Relaxed surfaces of RaPo (Fm-3m)

Miller indices refer to the conventional cell with roughly a = 7.3 Å. A slab's termination, or an adsorbate's site, needn't be the most stable one. Unless it was free, the lattice is the bulk crystal's, which may come from another functional.

A (100) slab with O added as an adsorbate (1 O, 2 Po and 2 Ra atoms), relaxed in r2SCAN+rVV10 with the first 2 atoms held:
5
Lattice="5.1957 0 0 0 5.1957 0 0 0 19.5939" pbc="T T F"
Po 2.598 2.598 6.682
Ra 0 0 6.81
Ra 2.61 2.568 10.315
O 0.011 3.011 10.44
Po 0.015 5.136 10.497

A (100) slab (2 Po and 2 Ra atoms), relaxed in r2SCAN+rVV10 with the first 2 atoms held:
4
Lattice="5.1957 0 0 0 5.1957 0 0 0 19.5939" pbc="T T F"
Po 2.598 2.598 6.682
Ra 0 0 6.81
Ra 2.598 2.598 10.279
Po 0 0 10.409
